Relaxed structures from a DFT study of SiH4 adsorbed on fluorinated β-Ga2O3(010), with 2.9 terminal F and 8.7 bridging F per nm²

They can include metastable forms and reference structures, such as a clean host or a free molecule. Learned potentials proposed many of the starting structures, and made any amorphous part.

A slab (F32Ga48H4O56Si), relaxed in r2SCAN+rVV10 with the first 48 atoms held:
141
Lattice="11.595 0 0 -2.9132 11.8541 0 0 0 27" pbc="T T F"
F 0.421 1.846 5.002
F 6.207 1.847 5.006
F 2.45 10.017 5.001
F 8.243 10.016 5
F 1.438 5.93 5.186
F 7.235 5.929 5.186
F 4.337 5.929 5.371
F 10.134 5.93 5.371
Ga 0.072 5.023 6.224
Ga 5.868 5.022 6.224
Ga 2.802 6.839 6.224
Ga 8.6 6.838 6.224
F 1.545 0.019 6.572
F 7.342 0.02 6.572
Ga 1.179 1.976 6.566
Ga 6.975 1.976 6.567
O 1.456 3.825 6.609
F 4.438 3.794 6.647
O 7.253 3.825 6.608
F 10.237 3.793 6.646
O 1.418 8.035 6.608
O 7.216 8.034 6.609
F -1.565 8.067 6.646
F 4.232 8.066 6.645
Ga 1.692 9.885 6.566
Ga 7.489 9.884 6.566
F 1.327 11.842 6.574
F 7.125 11.844 6.573
O 0.003 5.939 7.832
O 2.871 5.923 7.832
O 5.801 5.938 7.832
O 8.669 5.922 7.832
O 2.711 2.022 7.922
O 8.508 2.022 7.923
Ga 2.882 4.02 7.894
Ga 8.68 4.019 7.893
Ga -0.009 7.841 7.893
Ga 5.79 7.84 7.894
O 0.161 9.838 7.921
O 5.959 9.839 7.92
Ga 4.268 1.071 8.055
Ga 10.066 1.071 8.054
O 0.104 1.823 8.086
O 5.9 1.823 8.087
O 2.77 10.037 8.085
O 8.567 10.038 8.085
Ga -1.396 10.79 8.053
Ga 4.402 10.79 8.053
Ga -0.037 4.85 9.322
Ga 5.765 4.848 9.32
Ga 2.907 7.013 9.319
Ga 8.705 7.011 9.321
O 4.159 3.97 9.375
O 9.954 3.966 9.374
O -1.286 7.891 9.374
O 4.513 7.891 9.372
O 7.334 3.842 9.472
O 1.538 3.852 9.468
O 1.336 8.015 9.47
O 7.132 8.013 9.469
O 4.26 0.062 9.586
O 10.064 0.06 9.586
Ga 7.141 1.847 9.566
Ga 1.342 1.86 9.559
Ga 1.537 10.006 9.562
Ga 7.328 10.004 9.562
O -1.393 11.802 9.586
O 4.406 11.788 9.603
Ga 2.984 4.082 10.889
Ga 8.779 4.066 10.893
O 0.064 5.875 10.861
O 5.861 5.87 10.862
O 2.808 5.994 10.862
O 8.608 5.982 10.857
Ga -0.114 7.788 10.89
Ga 5.684 7.785 10.886
O 2.789 2.092 10.981
O 8.586 2.074 10.988
O 0.08 9.777 10.979
O 5.879 9.777 10.991
Ga 4.359 1.085 11.126
Ga 10.163 1.083 11.126
O 5.978 1.94 11.089
O 0.169 1.971 11.075
O 2.701 9.908 11.083
O 8.502 9.895 11.077
Ga -1.49 10.781 11.127
Ga 4.309 10.787 11.17
O 4.219 4.122 12.368
O 10.022 4.117 12.367
Ga 0.057 4.869 12.395
Ga 5.86 4.85 12.39
Ga 2.812 7.008 12.393
Ga 8.617 6.987 12.391
O -1.35 7.744 12.372
O 4.449 7.749 12.368
O 1.615 3.92 12.528
O 7.417 3.907 12.525
O 7.062 7.938 12.517
O 1.254 7.953 12.528
O 1.451 0.018 12.614
O 4.301 0.007 12.615
Ga 1.445 1.919 12.553
Ga 7.241 1.889 12.583
Ga 7.227 9.947 12.557
Ga 1.419 9.961 12.555
O 7.217 11.85 12.614
O 4.342 11.835 12.701
O 2.859 2.123 13.848
O 8.675 2.113 13.842
F -0.107 2.152 13.807
F 5.678 2.167 13.787
F 2.958 9.723 13.788
F 8.784 9.713 13.808
O -0.006 9.759 13.838
Ga 3.137 3.97 13.881
Ga 8.941 3.958 13.881
F 0.087 5.943 13.879
F 2.781 5.932 13.88
F 5.897 5.934 13.874
F 8.585 5.921 13.883
Ga -0.264 7.909 13.882
Ga 5.553 7.888 13.863
O 5.83 9.73 13.857
Ga 4.233 0.927 14.223
Ga 10.067 0.919 14.217
Ga -1.392 10.955 14.221
Ga 4.423 10.895 14.328
F 0.004 0.006 15.075
F 5.669 0.054 15.097
F 2.846 0.014 15.268
F 8.767 0.026 15.279
F 4.794 7.709 15.441
F 3.862 4.113 15.463
F 9.675 4.099 15.459
F -0.932 7.772 15.489
H 4.318 10.181 15.998
H 2.375 8.745 16.313
Si 3.403 9.517 17.026
H 2.824 10.665 17.753
H 4.311 8.727 17.872

A slab (F32Ga48H4O56Si), relaxed in r2SCAN+rVV10 with the first 48 atoms held:
141
Lattice="11.595 0 0 -2.9132 11.8541 0 0 0 27" pbc="T T F"
F 0.421 1.846 5.002
F 6.207 1.847 5.006
F 2.45 10.017 5.001
F 8.243 10.016 5
F 1.438 5.93 5.186
F 7.235 5.929 5.186
F 4.337 5.929 5.371
F 10.134 5.93 5.371
Ga 0.072 5.023 6.224
Ga 5.868 5.022 6.224
Ga 2.802 6.839 6.224
Ga 8.6 6.838 6.224
F 1.545 0.019 6.572
F 7.342 0.02 6.572
Ga 1.179 1.976 6.566
Ga 6.975 1.976 6.567
O 1.456 3.825 6.609
F 4.438 3.794 6.647
O 7.253 3.825 6.608
F 10.237 3.793 6.646
O 1.418 8.035 6.608
O 7.216 8.034 6.609
F -1.565 8.067 6.646
F 4.232 8.066 6.645
Ga 1.692 9.885 6.566
Ga 7.489 9.884 6.566
F 1.327 11.842 6.574
F 7.125 11.844 6.573
O 0.003 5.939 7.832
O 2.871 5.923 7.832
O 5.801 5.938 7.832
O 8.669 5.922 7.832
O 2.711 2.022 7.922
O 8.508 2.022 7.923
Ga 2.882 4.02 7.894
Ga 8.68 4.019 7.893
Ga -0.009 7.841 7.893
Ga 5.79 7.84 7.894
O 0.161 9.838 7.921
O 5.959 9.839 7.92
Ga 4.268 1.071 8.055
Ga 10.066 1.071 8.054
O 0.104 1.823 8.086
O 5.9 1.823 8.087
O 2.77 10.037 8.085
O 8.567 10.038 8.085
Ga -1.396 10.79 8.053
Ga 4.402 10.79 8.053
Ga -0.033 4.85 9.321
Ga 5.765 4.847 9.32
Ga 2.906 7.013 9.32
Ga 8.709 7.011 9.322
O 4.159 3.97 9.372
O 9.957 3.969 9.373
O -1.283 7.896 9.374
O 4.513 7.892 9.374
O 1.54 3.848 9.47
O 7.336 3.845 9.47
O 1.337 8.02 9.472
O 7.133 8.009 9.468
O 4.265 0.071 9.604
O 10.064 0.058 9.586
Ga 1.344 1.857 9.561
Ga 7.135 1.855 9.562
Ga 1.531 10.013 9.565
Ga 7.33 10 9.559
O -1.393 11.8 9.585
O 4.411 11.798 9.585
Ga 2.987 4.076 10.886
Ga 8.785 4.073 10.89
O 0.063 5.879 10.857
O 5.864 5.867 10.862
O 2.81 5.991 10.861
O 8.607 5.985 10.86
Ga -0.108 7.795 10.893
Ga 5.687 7.778 10.888
O 2.793 2.084 10.991
O 8.592 2.083 10.979
O 0.085 9.786 10.988
O 5.883 9.769 10.981
Ga 10.162 1.08 11.127
O 0.17 1.966 11.077
O 5.97 1.952 11.082
O 2.694 9.92 11.088
O 8.503 9.889 11.075
Ga -1.491 10.778 11.125
Ga 4.312 10.775 11.125
Ga 4.363 1.074 11.171
O 4.223 4.112 12.367
O 10.021 4.116 12.372
Ga 0.054 4.874 12.39
Ga 5.859 4.853 12.393
Ga 2.811 7.011 12.39
Ga 8.615 6.992 12.395
O -1.35 7.744 12.367
O 4.452 7.739 12.367
O 1.61 3.923 12.517
O 7.418 3.908 12.527
O 7.057 7.941 12.527
O 1.254 7.954 12.525
O 1.454 0.011 12.614
O 7.284 -0.001 12.614
Ga 1.444 1.914 12.557
Ga 7.252 1.899 12.555
Ga 7.227 9.941 12.553
Ga 1.431 9.972 12.583
O 7.222 11.842 12.614
O 4.331 0.026 12.702
F -0.112 2.148 13.808
F 5.715 2.137 13.787
O 8.678 2.101 13.837
O -0.003 9.747 13.842
F 2.993 9.693 13.786
O 5.814 9.737 13.848
F 8.779 9.709 13.806
O 2.841 2.131 13.857
Ga 3.118 3.973 13.863
Ga 8.935 3.952 13.881
F 0.087 5.94 13.882
F 2.775 5.926 13.873
F 5.892 5.929 13.88
F 8.584 5.917 13.879
Ga -0.269 7.903 13.881
Ga 5.535 7.89 13.881
Ga 10.064 0.905 14.221
Ga -1.395 10.941 14.216
Ga 4.439 10.933 14.223
Ga 4.248 0.967 14.328
F 11.582 0 15.074
F 3.005 11.806 15.096
F -0.095 11.834 15.278
F 5.827 11.847 15.268
F 3.879 4.152 15.44
F 9.601 4.09 15.489
F 4.807 7.747 15.461
F -1.003 7.761 15.459
H 4.357 1.68 15.996
H 6.297 3.122 16.302
Si 5.272 2.35 17.021
H 5.857 1.206 17.749
H 4.363 3.137 17.868

A slab (F32Ga48H4O56Si), relaxed in r2SCAN+rVV10 with the first 48 atoms held:
141
Lattice="11.595 0 0 -2.9132 11.8541 0 0 0 27" pbc="T T F"
F 0.421 1.846 5.002
F 6.207 1.847 5.006
F 2.45 10.017 5.001
F 8.243 10.016 5
F 1.438 5.93 5.186
F 7.235 5.929 5.186
F 4.337 5.929 5.371
F 10.134 5.93 5.371
Ga 0.072 5.023 6.224
Ga 5.868 5.022 6.224
Ga 2.802 6.839 6.224
Ga 8.6 6.838 6.224
F 1.545 0.019 6.572
F 7.342 0.02 6.572
Ga 1.179 1.976 6.566
Ga 6.975 1.976 6.567
O 1.456 3.825 6.609
F 4.438 3.794 6.647
O 7.253 3.825 6.608
F 10.237 3.793 6.646
O 1.418 8.035 6.608
O 7.216 8.034 6.609
F -1.565 8.067 6.646
F 4.232 8.066 6.645
Ga 1.692 9.885 6.566
Ga 7.489 9.884 6.566
F 1.327 11.842 6.574
F 7.125 11.844 6.573
O 0.003 5.939 7.832
O 2.871 5.923 7.832
O 5.801 5.938 7.832
O 8.669 5.922 7.832
O 2.711 2.022 7.922
O 8.508 2.022 7.923
Ga 2.882 4.02 7.894
Ga 8.68 4.019 7.893
Ga -0.009 7.841 7.893
Ga 5.79 7.84 7.894
O 0.161 9.838 7.921
O 5.959 9.839 7.92
Ga 4.268 1.071 8.055
Ga 10.066 1.071 8.054
O 0.104 1.823 8.086
O 5.9 1.823 8.087
O 2.77 10.037 8.085
O 8.567 10.038 8.085
Ga -1.396 10.79 8.053
Ga 4.402 10.79 8.053
Ga -0.037 4.85 9.322
Ga 5.765 4.848 9.32
Ga 2.906 7.013 9.32
Ga 8.705 7.011 9.321
O 4.159 3.97 9.374
O 9.955 3.965 9.374
O -1.285 7.891 9.373
O 4.512 7.891 9.373
O 7.334 3.842 9.472
O 1.539 3.853 9.469
O 1.336 8.016 9.47
O 7.132 8.013 9.47
O 4.261 0.062 9.587
O 10.064 0.06 9.585
Ga 7.141 1.847 9.565
Ga 1.343 1.86 9.559
Ga 1.537 10.006 9.563
Ga 7.327 10.003 9.561
O -1.393 11.802 9.586
O 4.406 11.788 9.603
Ga 2.984 4.083 10.889
Ga 8.78 4.066 10.893
O 0.065 5.875 10.861
O 5.861 5.871 10.861
O 2.809 5.996 10.864
O 8.607 5.981 10.856
Ga -0.112 7.788 10.89
Ga 5.683 7.785 10.888
O 2.79 2.091 10.981
O 8.587 2.074 10.988
O 0.081 9.777 10.98
O 5.879 9.777 10.989
Ga 4.359 1.084 11.128
Ga 10.164 1.085 11.124
O 5.978 1.94 11.088
O 0.17 1.972 11.075
O 2.702 9.906 11.085
O 8.502 9.896 11.077
Ga -1.49 10.78 11.127
Ga 4.309 10.786 11.169
O 4.219 4.12 12.365
O 10.023 4.118 12.367
Ga 5.86 4.848 12.388
Ga 0.058 4.87 12.397
Ga 2.812 7.009 12.396
Ga 8.617 6.985 12.39
O -1.352 7.745 12.366
O 4.45 7.749 12.376
O 1.615 3.921 12.529
O 7.419 3.906 12.523
O 7.064 7.939 12.518
O 1.252 7.952 12.527
O 1.45 0.018 12.614
O 4.302 0.005 12.617
Ga 1.448 1.92 12.553
Ga 7.24 1.889 12.582
Ga 1.42 9.959 12.56
Ga 7.227 9.95 12.554
O 7.216 11.853 12.613
O 4.339 11.835 12.699
O 2.862 2.123 13.847
O 8.675 2.113 13.842
F -0.105 2.154 13.807
F 5.679 2.171 13.782
F 2.948 9.717 13.802
O 5.826 9.736 13.848
F 8.78 9.717 13.808
O -0.009 9.757 13.839
Ga 3.141 3.969 13.881
Ga 8.94 3.958 13.88
F 0.088 5.947 13.881
F 2.787 5.932 13.882
F 5.894 5.929 13.87
F 8.581 5.919 13.881
Ga -0.274 7.909 13.88
Ga 5.566 7.888 13.864
Ga 4.236 0.927 14.226
Ga 10.069 0.923 14.214
Ga -1.393 10.955 14.221
Ga 4.416 10.896 14.324
F -0.002 0.007 15.077
F 5.677 0.066 15.099
F 2.842 0.015 15.267
F 8.765 0.028 15.28
F 3.871 4.109 15.46
F 9.675 4.097 15.459
F 4.89 7.716 15.48
F -0.995 7.771 15.465
H 4.108 10.129 15.933
H 6.225 9.528 16.994
Si 4.812 9.831 17.256
H 4.021 8.736 17.841
H 4.65 11.096 18.004

A slab (F32Ga48H4O56Si), relaxed in r2SCAN+rVV10 with the first 48 atoms held:
141
Lattice="11.595 0 0 -2.9132 11.8541 0 0 0 27" pbc="T T F"
F 0.421 1.846 5.002
F 6.207 1.847 5.006
F 2.45 10.017 5.001
F 8.243 10.016 5
F 1.438 5.93 5.186
F 7.235 5.929 5.186
F 4.337 5.929 5.371
F 10.134 5.93 5.371
Ga 0.072 5.023 6.224
Ga 5.868 5.022 6.224
Ga 2.802 6.839 6.224
Ga 8.6 6.838 6.224
F 1.545 0.019 6.572
F 7.342 0.02 6.572
Ga 1.179 1.976 6.566
Ga 6.975 1.976 6.567
O 1.456 3.825 6.609
F 4.438 3.794 6.647
O 7.253 3.825 6.608
F 10.237 3.793 6.646
O 1.418 8.035 6.608
O 7.216 8.034 6.609
F -1.565 8.067 6.646
F 4.232 8.066 6.645
Ga 1.692 9.885 6.566
Ga 7.489 9.884 6.566
F 1.327 11.842 6.574
F 7.125 11.844 6.573
O 0.003 5.939 7.832
O 2.871 5.923 7.832
O 5.801 5.938 7.832
O 8.669 5.922 7.832
O 2.711 2.022 7.922
O 8.508 2.022 7.923
Ga 2.882 4.02 7.894
Ga 8.68 4.019 7.893
Ga -0.009 7.841 7.893
Ga 5.79 7.84 7.894
O 0.161 9.838 7.921
O 5.959 9.839 7.92
Ga 4.268 1.071 8.055
Ga 10.066 1.071 8.054
O 0.104 1.823 8.086
O 5.9 1.823 8.087
O 2.77 10.037 8.085
O 8.567 10.038 8.085
Ga -1.396 10.79 8.053
Ga 4.402 10.79 8.053
Ga 5.764 4.849 9.321
Ga -0.034 4.85 9.322
Ga 2.911 7.006 9.331
Ga 8.704 7.012 9.32
O 4.156 3.973 9.375
O 9.958 3.966 9.374
O -1.284 7.889 9.374
O 4.516 7.887 9.379
O 7.337 3.847 9.471
O 1.538 3.85 9.472
O 1.336 8.01 9.47
O 7.133 8.012 9.468
O 4.264 0.061 9.589
O 10.062 0.06 9.587
Ga 1.341 1.858 9.562
Ga 7.139 1.858 9.561
Ga 1.533 10.002 9.559
Ga 7.329 10.001 9.561
O -1.391 11.799 9.588
O 4.405 11.8 9.587
Ga 2.982 4.082 10.892
Ga 8.788 4.075 10.891
O 0.065 5.869 10.865
O 5.866 5.867 10.863
O 2.811 5.996 10.882
O 8.612 5.985 10.859
Ga -0.108 7.781 10.888
Ga 5.685 7.782 10.906
O 2.787 2.086 10.983
O 8.588 2.085 10.985
O 0.083 9.774 10.983
O 5.879 9.78 10.981
Ga 4.36 1.087 11.128
Ga 10.159 1.078 11.13
O 0.167 1.961 11.081
O 5.968 1.963 11.079
O 2.702 9.896 11.076
O 8.501 9.899 11.078
Ga -1.49 10.777 11.128
Ga 4.306 10.777 11.127
O 4.223 4.099 12.364
O 10.019 4.116 12.38
Ga 0.059 4.863 12.401
Ga 5.851 4.858 12.394
Ga 2.838 7.01 12.425
Ga 8.614 7.008 12.384
O -1.344 7.747 12.365
O 4.473 7.742 12.392
O 1.609 3.902 12.533
O 7.408 3.907 12.537
O 1.265 7.947 12.54
O 7.057 7.951 12.502
O 1.455 0.012 12.62
O 7.256 0.01 12.62
Ga 1.444 1.914 12.559
Ga 7.243 1.91 12.558
Ga 1.422 9.949 12.553
Ga 7.214 9.939 12.554
O 7.209 11.842 12.62
O 1.407 11.852 12.618
F -0.117 2.135 13.819
F 5.686 2.136 13.809
O 8.674 2.104 13.842
F 2.963 9.738 13.793
F 8.778 9.714 13.81
O -0.005 9.754 13.84
O 2.868 2.106 13.852
Ga 3.15 3.952 13.884
Ga 8.923 3.956 13.882
F 0.073 5.939 13.888
F 2.755 5.888 13.878
F 5.852 5.92 13.888
F 8.569 5.927 13.866
Ga -0.262 7.903 13.879
Ga 5.555 7.895 13.946
O 5.794 9.752 13.852
Ga 4.255 0.908 14.227
Ga 10.049 0.9 14.225
Ga -1.389 10.947 14.223
Ga 4.402 10.939 14.223
F 5.787 0.003 15.085
F 8.669 11.846 15.086
H 7.077 7.792 15.19
F 2.887 -0.001 15.268
F 8.682 0.001 15.27
F 4.44 7.798 15.316
F 3.923 4.085 15.447
F 9.546 4.13 15.503
F -1.012 7.775 15.453
Si 7.115 7.287 16.624
H 6.372 6.016 16.67
H 8.554 7.129 16.905
H 6.492 8.348 17.438
